Relaxed crystal structures

OsSbSe (P21/c), relaxed in r2SCAN:
{"group": "P2_1/c", "cell": {"a": 6.414, "b": 6.338, "c": 6.455, "beta": 112.8}, "sites": [["Os", "4e", 0.2131, 0.0053, 0.2001], ["Sb", "4e", 0.3553, 0.635, 0.121], ["Se", "4e", 0.1502, 0.1331, 0.8175]]}

AgSbSe2 (Fd-3m), relaxed in r2SCAN:
{"group": "Fd-3m", "origin": 2, "cell": {"a": 11.521}, "sites": [["Ag", "16c", 0, 0, 0], ["Sb", "16d", 0.5, 0.5, 0.5], ["Se", "32e", 0.2487, 0.2487, 0.2487]]}

BaLaSbSe (F-43m), relaxed in r2SCAN:
{"group": "F-43m", "cell": {"a": 13.238}, "sites": [["La", "16e", 0.1256, 0.1256, 0.1256], ["Se", "16e", 0.3652, 0.3652, 0.3652], ["Ba", "16e", 0.6226, 0.6226, 0.6226], ["Sb", "16e", 0.8824, 0.8824, 0.8824]]}

LiGa3Sb2Se2 (P-4m2), relaxed in r2SCAN:
{"group": "P-4m2", "cell": {"a": 4.199, "c": 11.867}, "sites": [["Li", "1a", 0, 0, 0], ["Se", "2g", 0, 0.5, 0.1218], ["Ga", "2f", 0.5, 0.5, 0.2368], ["Sb", "2g", 0, 0.5, 0.6319], ["Ga", "1d", 0, 0, 0.5]]}

TlSbSe2 (Fd-3m), relaxed in r2SCAN:
{"group": "Fd-3m", "origin": 2, "cell": {"a": 12.22}, "sites": [["Tl", "16c", 0, 0, 0], ["Sb", "16d", 0.5, 0.5, 0.5], ["Se", "32e", 0.2612, 0.2612, 0.2612]]}

TlSbSe2 (C2/c), relaxed in r2SCAN:
{"group": "C2/c", "cell": {"a": 9.875, "b": 8.251, "c": 7.306, "beta": 122.94}, "sites": [["Tl", "4e", 0, 0.592, 0.25], ["Sb", "4e", 0, 0.0991, 0.25], ["Se", "8f", 0.1913, 0.9003, 0.2244]]}

AgSbSeS (F-43m), relaxed in r2SCAN:
{"group": "F-43m", "cell": {"a": 11.304}, "sites": [["Sb", "16e", 0.124, 0.124, 0.124], ["Se", "16e", 0.3782, 0.3782, 0.3782], ["Ag", "16e", 0.633, 0.633, 0.633], ["S", "16e", 0.8772, 0.8772, 0.8772]]}

TlSbSe2 (R-3m), relaxed in r2SCAN:
{"group": "R-3m", "cell": {"a": 4.188, "c": 22.785}, "sites": [["Tl", "3a", 0, 0, 0], ["Sb", "3b", 0, 0, 0.5], ["Se", "6c", 0, 0, 0.2371]]}

AgSbSe2 (C2/c), relaxed in r2SCAN:
{"group": "C2/c", "cell": {"a": 13.438, "b": 4.651, "c": 13.797, "beta": 97.43}, "sites": [["Ag", "4e", 0, -0.0101, 0.25], ["Ag", "4b", 0, 0.5, 0], ["Sb", "8f", 0.2595, 0.9983, 0.6285], ["Se", "8f", 0.1408, 0.3869, 0.6949], ["Se", "8f", 0.1044, 0.1455, 0.4191]]}
